Relaxed crystal structures

Sc2Au (Pnma), relaxed in LDA:
{"group": "Pnma", "cell": {"a": 6.38, "b": 4.578, "c": 8.199}, "sites": [["Sc", "4c", 0.0144, 0.25, 0.1871], ["Sc", "4c", 0.1581, 0.25, 0.5784], ["Au", "4c", 0.2414, 0.25, 0.9028]]}
